Relaxed surfaces of AsSi2Ni9 (P-3m1)

Miller indices refer to the conventional cell with roughly a = 5.0 Å, c = 6.1 Å. A slab's termination, or an adsorbate's site, needn't be the most stable one. Unless it was free, the lattice is the bulk crystal's, which may come from another functional.

A (0001) slab (2 As, 18 Ni and 4 Si atoms), relaxed in RPBE with the first 12 atoms held:
24
Lattice="5.0406 0 0 -2.5203 4.3653 0 0 0 24.2614" pbc="T T F"
Ni 1.276 0.737 5.776
Ni 3.765 0.737 5.776
Si 0 2.91 5.765
Ni 2.52 2.892 5.776
Si 2.52 1.455 7.75
Ni 0 1.465 7.78
Ni -1.252 3.633 7.78
Ni 1.252 3.633 7.78
As 0 0 9.854
Ni 2.52 0 9.854
Ni -1.26 2.183 9.854
Ni 1.26 2.183 9.854
Ni 1.276 0.737 11.938
Ni 3.765 0.737 11.938
Si 0 2.91 11.908
Ni 2.52 2.892 11.938
Ni 0 1.465 13.943
Ni -1.251 3.633 13.943
Ni 1.251 3.633 13.943
Si 2.52 1.455 13.985
Ni 2.52 0.019 15.971
Ni 1.277 2.173 15.971
Ni 3.764 2.173 15.971
As 0 0 16.113

A (0001) slab with H2O added as an adsorbate (6 As, 2 H, 54 Ni, 1 O and 12 Si atoms), relaxed in RPBE with the first 36 atoms held:
75
Lattice="0 8.7305 0 -7.5608 4.3653 0 0 0 24.2614" pbc="T T F"
As 0 0 5.649
As -2.52 4.365 5.649
As -5.041 8.731 5.649
Ni -3.764 2.173 5.791
Ni -1.277 2.173 5.791
Ni -5.041 4.385 5.791
Ni 0 4.385 5.791
Ni -6.284 6.538 5.791
Ni -3.797 6.538 5.791
Ni -1.243 6.538 5.791
Ni -2.52 8.75 5.791
Ni -6.318 10.903 5.791
Si -2.52 1.455 7.779
Ni 0 1.465 7.82
Ni -6.292 3.633 7.82
Ni -3.789 3.633 7.82
Ni -1.251 3.633 7.82
Si -5.041 5.82 7.779
Ni -2.52 5.83 7.82
Si 0 5.82 7.779
Ni -6.309 7.998 7.82
Ni -3.772 7.998 7.82
Ni -1.269 7.998 7.82
Ni -5.041 10.196 7.82
Ni -1.274 0.735 9.826
Ni -2.52 2.894 9.826
Ni -6.287 5.101 9.826
Ni -3.794 5.101 9.826
Ni -1.246 5.101 9.826
Ni -5.041 7.26 9.826
Ni 0 7.26 9.826
Ni -6.314 9.466 9.826
Ni -3.767 9.466 9.826
Si -5.041 2.91 9.854
Si 0 2.91 9.854
Si -2.52 7.275 9.854
Ni -1.228 2.156 11.893
Ni -5.042 4.355 11.897
As -2.509 4.36 11.883
Ni -3.745 6.514 11.897
Ni -1.218 6.549 11.94
Ni -7.552 8.723 11.911
As -5.032 8.729 11.895
Ni -2.515 8.718 11.895
Ni -6.267 10.88 11.91
As -7.551 13.089 11.884
Ni -6.25 6.573 11.96
Ni -3.753 10.896 11.961
Ni -1.302 3.609 13.941
Ni -3.835 7.996 13.931
Ni -6.328 12.367 13.947
Ni -3.819 3.667 13.99
Ni -7.546 5.838 13.985
Si -5.034 5.82 14.012
Ni -2.514 5.846 13.993
Ni -1.314 8.038 13.991
Si -7.553 10.189 14.012
Si -2.521 10.181 14.008
Ni -6.378 8.07 14.07
Ni -5.075 10.218 14.066
Ni -1.195 5.045 15.944
Ni -0.015 7.248 15.948
Ni -1.227 0.744 16.01
Si -5.012 2.944 15.985
Ni -2.528 2.87 15.975
Si -0.014 2.856 15.977
Ni -6.24 5.062 15.98
Ni -3.748 5.107 16.014
Ni -5.027 7.224 15.975
Si -2.514 7.261 15.99
Ni -3.688 9.405 15.969
Ni -6.219 9.475 16.169
O -6.353 9.519 18.431
H -7.112 10.12 18.558
H -6.698 8.642 18.678

A (0001) slab with H2O added as an adsorbate (6 As, 2 H, 54 Ni, 1 O and 12 Si atoms), relaxed in RPBE with the first 36 atoms held:
75
Lattice="0 8.7305 0 -7.5608 4.3653 0 0 0 24.2614" pbc="T T F"
Ni -1.276 0.737 5.776
Si -5.041 2.91 5.765
Ni -2.52 2.892 5.776
Si 0 2.91 5.765
Ni -6.285 5.102 5.776
Ni -3.796 5.102 5.776
Ni -1.244 5.102 5.776
Ni -5.041 7.257 5.776
Si -2.52 7.275 5.765
Ni 0 7.257 5.776
Ni -6.316 9.467 5.776
Ni -3.765 9.467 5.776
Si -2.52 1.455 7.75
Si -5.041 5.82 7.75
Si 0 5.82 7.75
Ni 0 1.465 7.78
Ni -6.292 3.633 7.78
Ni -3.789 3.633 7.78
Ni -1.252 3.633 7.78
Ni -2.52 5.83 7.78
Ni -6.309 7.998 7.78
Ni -3.772 7.998 7.78
Ni -1.269 7.998 7.78
Ni -5.041 10.196 7.78
As 0 0 9.854
Ni -3.78 2.183 9.854
Ni -1.26 2.183 9.854
Ni -5.041 4.365 9.854
As -2.52 4.365 9.854
Ni 0 4.365 9.854
Ni -6.301 6.548 9.854
Ni -3.78 6.548 9.854
Ni -1.26 6.548 9.854
As -5.041 8.731 9.854
Ni -2.52 8.731 9.854
Ni -6.301 10.913 9.854
Ni -1.254 0.774 11.939
Si -5.04 2.91 11.911
Ni -2.563 2.892 11.939
Si 0 2.91 11.911
Ni -6.263 5.065 11.939
Ni -3.774 5.139 11.938
Ni -1.222 5.064 11.939
Ni -5.083 7.258 11.939
Si -2.52 7.276 11.911
Ni -0.043 7.257 11.938
Ni -3.742 9.43 11.94
Ni -6.294 9.505 11.939
Ni -1.291 3.567 13.946
Ni -3.827 3.698 13.944
Ni -7.486 5.829 13.945
Ni -2.445 5.831 13.943
Ni -3.811 7.932 13.946
Ni -6.349 8.063 13.942
Ni -1.307 8.063 13.944
Ni -4.965 10.195 13.946
Ni -6.33 12.297 13.943
Si -2.52 1.455 13.987
Si -5.04 5.82 13.984
Si 0 5.82 13.985
Ni -1.222 2.077 15.974
Ni -3.706 2.269 15.971
Ni -5.151 4.385 15.968
Ni -0.107 4.384 15.969
Ni -3.742 6.443 15.969
Ni -6.228 6.634 15.969
Ni -1.189 6.632 15.968
Ni -2.63 8.751 15.972
Ni -6.262 10.81 15.97
As 0 0 16.126
As -2.518 4.366 16.126
As -5.041 8.731 16.126
H -2.721 10.052 18.882
O -3.094 9.88 19.765
H -2.373 1.383 20.372

A (0001) slab with H2O added as an adsorbate (6 As, 2 H, 54 Ni, 1 O and 12 Si atoms), relaxed in RPBE with the first 36 atoms held:
75
Lattice="0 8.7305 0 -7.5608 4.3653 0 0 0 24.2614" pbc="T T F"
As 0 0 5.649
As -2.52 4.365 5.649
As -5.041 8.731 5.649
Ni -3.764 2.173 5.791
Ni -1.277 2.173 5.791
Ni -5.041 4.385 5.791
Ni 0 4.385 5.791
Ni -6.284 6.538 5.791
Ni -3.797 6.538 5.791
Ni -1.243 6.538 5.791
Ni -2.52 8.75 5.791
Ni -6.318 10.903 5.791
Si -2.52 1.455 7.779
Ni 0 1.465 7.82
Ni -6.292 3.633 7.82
Ni -3.789 3.633 7.82
Ni -1.251 3.633 7.82
Si -5.041 5.82 7.779
Ni -2.52 5.83 7.82
Si 0 5.82 7.779
Ni -6.309 7.998 7.82
Ni -3.772 7.998 7.82
Ni -1.269 7.998 7.82
Ni -5.041 10.196 7.82
Ni -1.274 0.735 9.826
Ni -2.52 2.894 9.826
Ni -6.287 5.101 9.826
Ni -3.794 5.101 9.826
Ni -1.246 5.101 9.826
Ni -5.041 7.26 9.826
Ni 0 7.26 9.826
Ni -6.314 9.466 9.826
Ni -3.767 9.466 9.826
Si -5.041 2.91 9.854
Si 0 2.91 9.854
Si -2.52 7.275 9.854
As 0 0 11.897
Ni -1.263 2.18 11.914
Ni -5.042 4.368 11.911
As -2.52 4.365 11.895
Ni 0 4.368 11.912
Ni -6.298 6.545 11.914
Ni -3.784 6.545 11.913
Ni -1.257 6.546 11.913
As -5.041 8.731 11.895
Ni -2.519 8.733 11.911
Ni -6.304 10.911 11.913
Ni -3.777 10.91 11.913
Si -2.519 1.455 14.014
Ni 0 1.467 13.987
Ni -6.292 3.635 13.983
Ni -3.788 3.635 13.98
Ni -1.252 3.635 13.982
Si -5.042 5.82 14.014
Ni -2.52 5.831 13.983
Si 0 5.822 14.014
Ni -6.309 8 13.982
Ni -3.773 8 13.98
Ni -1.268 8 13.983
Ni -5.041 10.197 13.983
Ni -1.276 0.738 15.99
Si -5.039 2.909 15.994
Ni -2.521 2.893 15.985
Si 0 2.916 15.997
Ni -6.285 5.103 15.99
Ni -3.796 5.101 15.986
Ni -1.244 5.103 15.988
Ni -5.039 7.258 15.985
Si -2.521 7.274 15.994
Ni 0 7.257 15.987
Ni -6.317 9.468 15.988
Ni -3.765 9.467 15.986
O 0 0.029 19.731
H -0.762 8.16 19.765
H -6.799 12.525 19.765

A (0001) slab with NH3 added as an adsorbate (6 As, 3 H, 1 N, 54 Ni and 12 Si atoms), relaxed in RPBE with the first 36 atoms held:
76
Lattice="0 8.7305 0 -7.5608 4.3653 0 0 0 24.2614" pbc="T T F"
As 0 0 5.649
As -2.52 4.365 5.649
As -5.041 8.731 5.649
Ni -3.764 2.173 5.791
Ni -1.277 2.173 5.791
Ni -5.041 4.385 5.791
Ni 0 4.385 5.791
Ni -6.284 6.538 5.791
Ni -3.797 6.538 5.791
Ni -1.243 6.538 5.791
Ni -2.52 8.75 5.791
Ni -6.318 10.903 5.791
Si -2.52 1.455 7.779
Ni 0 1.465 7.82
Ni -6.292 3.633 7.82
Ni -3.789 3.633 7.82
Ni -1.251 3.633 7.82
Si -5.041 5.82 7.779
Ni -2.52 5.83 7.82
Si 0 5.82 7.779
Ni -6.309 7.998 7.82
Ni -3.772 7.998 7.82
Ni -1.269 7.998 7.82
Ni -5.041 10.196 7.82
Ni -1.274 0.735 9.826
Ni -2.52 2.894 9.826
Ni -6.287 5.101 9.826
Ni -3.794 5.101 9.826
Ni -1.246 5.101 9.826
Ni -5.041 7.26 9.826
Ni 0 7.26 9.826
Ni -6.314 9.466 9.826
Ni -3.767 9.466 9.826
Si -5.041 2.91 9.854
Si 0 2.91 9.854
Si -2.52 7.275 9.854
Ni -3.748 2.164 11.941
Ni -1.238 2.163 11.912
As -7.555 4.362 11.878
Ni -5.011 4.351 11.894
As -2.51 4.363 11.874
Ni -3.761 6.54 11.892
Ni -7.545 8.718 11.892
As -5.033 8.723 11.874
Ni -2.493 8.721 11.912
Ni -6.273 10.895 11.894
Ni -6.291 6.505 11.965
Ni -1.218 6.561 11.965
Ni -6.36 3.672 13.913
Ni -1.28 3.673 13.933
Ni -3.821 8.002 13.933
Si -2.529 1.46 13.991
Ni -3.828 3.649 13.995
Si -5.043 5.817 14.003
Ni -2.54 5.843 13.981
Ni -6.33 8.009 13.981
Si -7.559 10.19 14.003
Ni -5.074 10.221 13.995
Ni -0.095 1.498 14.091
Ni -1.345 8.063 14.091
Ni -2.483 2.878 15.931
Ni -3.734 9.442 15.931
Si -5.038 2.909 15.982
Ni -6.222 5.071 15.961
Ni -3.761 5.079 16.009
Ni -1.212 5.092 15.972
Ni -5.016 7.235 15.972
Si -2.544 7.212 15.969
Si -7.518 7.328 15.969
Ni -6.279 9.448 16.009
Ni -7.502 11.583 15.961
Ni -1.193 0.689 16.245
N -1.316 0.76 18.29
H -2.159 1.247 18.603
H -0.504 1.248 18.675
H -1.332 8.543 18.675

A (0001) slab with NH3 added as an adsorbate (6 As, 3 H, 1 N, 54 Ni and 12 Si atoms), relaxed in RPBE with the first 36 atoms held:
76
Lattice="0 8.7305 0 -7.5608 4.3653 0 0 0 24.2614" pbc="T T F"
Ni -1.276 0.737 5.776
Si -5.041 2.91 5.765
Ni -2.52 2.892 5.776
Si 0 2.91 5.765
Ni -6.285 5.102 5.776
Ni -3.796 5.102 5.776
Ni -1.244 5.102 5.776
Ni -5.041 7.257 5.776
Si -2.52 7.275 5.765
Ni 0 7.257 5.776
Ni -6.316 9.467 5.776
Ni -3.765 9.467 5.776
Si -2.52 1.455 7.75
Si -5.041 5.82 7.75
Si 0 5.82 7.75
Ni 0 1.465 7.78
Ni -6.292 3.633 7.78
Ni -3.789 3.633 7.78
Ni -1.252 3.633 7.78
Ni -2.52 5.83 7.78
Ni -6.309 7.998 7.78
Ni -3.772 7.998 7.78
Ni -1.269 7.998 7.78
Ni -5.041 10.196 7.78
As 0 0 9.854
Ni -3.78 2.183 9.854
Ni -1.26 2.183 9.854
Ni -5.041 4.365 9.854
As -2.52 4.365 9.854
Ni 0 4.365 9.854
Ni -6.301 6.548 9.854
Ni -3.78 6.548 9.854
Ni -1.26 6.548 9.854
As -5.041 8.731 9.854
Ni -2.52 8.731 9.854
Ni -6.301 10.913 9.854
Ni -1.24 0.752 11.91
Ni -2.48 2.917 11.909
Si 0 2.909 11.885
Ni -3.754 5.124 11.909
Ni -5.009 7.28 11.91
Si -2.521 7.276 11.885
Ni -6.273 9.493 11.933
Ni -7.517 11.647 11.933
Si -5.044 11.639 11.892
Ni -6.232 5.096 12.018
Ni -1.204 5.125 11.978
Ni -3.743 9.516 12.018
Ni -3.875 3.583 13.832
Ni -6.36 7.942 13.858
Ni -1.342 7.982 13.858
Ni -0.034 1.44 13.972
Si -2.499 1.477 13.975
Ni -1.302 3.622 13.972
Si -5.011 5.828 13.975
Ni -2.555 5.792 13.972
Ni -3.811 7.981 13.972
Si -7.553 10.19 13.957
Ni -5.136 10.15 14.083
Ni -6.379 12.304 14.083
Ni -3.635 2.259 15.929
Ni -4.902 4.453 15.929
Ni -6.188 6.58 15.947
Ni -1.137 6.607 15.904
Ni -7.448 8.807 15.904
Ni -2.436 8.812 15.947
Ni -1.18 2.244 16.027
Ni -3.687 6.587 16.027
As -2.413 4.427 16.146
As -7.513 4.46 16.085
As -4.934 8.725 16.085
Ni -6.146 11.003 16.278
N -6.187 10.978 18.364
H -7.024 10.496 18.699
H -5.368 10.498 18.743
H -6.194 11.928 18.743
